Relaxed crystal structures

MgMnO2 (P4/mmm), relaxed in r2SCAN+U:
{"group": "P4/mmm", "cell": {"a": 3.069, "c": 4.342}, "sites": [["Mn", "1a", 0, 0, 0], ["Mg", "1d", 0.5, 0.5, 0.5], ["O", "1c", 0.5, 0.5, 0], ["O", "1b", 0, 0, 0.5]]}

Mn2O(SO4) (C2/m), relaxed in r2SCAN+U:
{"group": "C2/m", "cell": {"a": 9.945, "b": 6.56, "c": 7.898, "beta": 120.35}, "sites": [["Mn", "4e", 0.25, 0.25, 0], ["Mn", "4i", 0.0745, 0, 0.2211], ["S", "4i", 0.1126, 0.5, 0.2977], ["O", "4i", 0.1519, 0, 0.0291], ["O", "4i", 0.1986, 0.5, 0.1894], ["O", "4i", 0.2205, 0.5, 0.5097], ["O", "8j", 1.0105, 0.3164, 0.2421]]}

Mn2O(CO3) (Cc), relaxed in r2SCAN+U:
{"group": "Cc", "cell": {"a": 8.918, "b": 7.619, "c": 6.506, "beta": 130.16}, "sites": [["Mn", "4a", 0.25, 0.2005, 0.25], ["Mn", "4a", -0.0837, 0.0889, 0.2827], ["C", "4a", 0.5355, 0.028, -0.1544], ["O", "4a", -0.0332, 0.1141, 0.0163], ["O", "4a", 0.3548, -0.0084, 0.135], ["O", "4a", 0.6561, -0.1003, -0.0473], ["O", "4a", 0.6038, 0.1812, 0.9575]]}

Mn2SiO4 (Imma), relaxed in r2SCAN+U:
{"group": "Imma", "cell": {"a": 5.917, "b": 11.776, "c": 8.648}, "sites": [["Mn", "4a", 0, 0, 0], ["Mn", "4e", 0, 0.25, 0.961], ["Mn", "8g", 0.25, 0.1248, 0.25], ["Si", "8h", 0, 0.1224, 0.6141], ["O", "4e", 0, 0.25, 0.2097], ["O", "4e", 0, 0.25, 0.7061], ["O", "8h", 0, 0.9806, 0.2594], ["O", "16j", 0.2708, 0.1229, 0.9915]]}

Mn3(PO4)2 (Cmce), relaxed in r2SCAN+U:
{"group": "Cmce", "cell": {"a": 6.118, "b": 11.443, "c": 8.134}, "sites": [["Mn", "4a", 0, 0, 0], ["Mn", "8e", 0.25, 0.1461, 0.25], ["P", "8f", 0, 0.3802, 0.1151], ["O", "8f", 0, 0.2656, 0.2167], ["O", "8f", 0, 0.9863, 0.2624], ["O", "16g", 0.2916, 0.1184, 0.991]]}
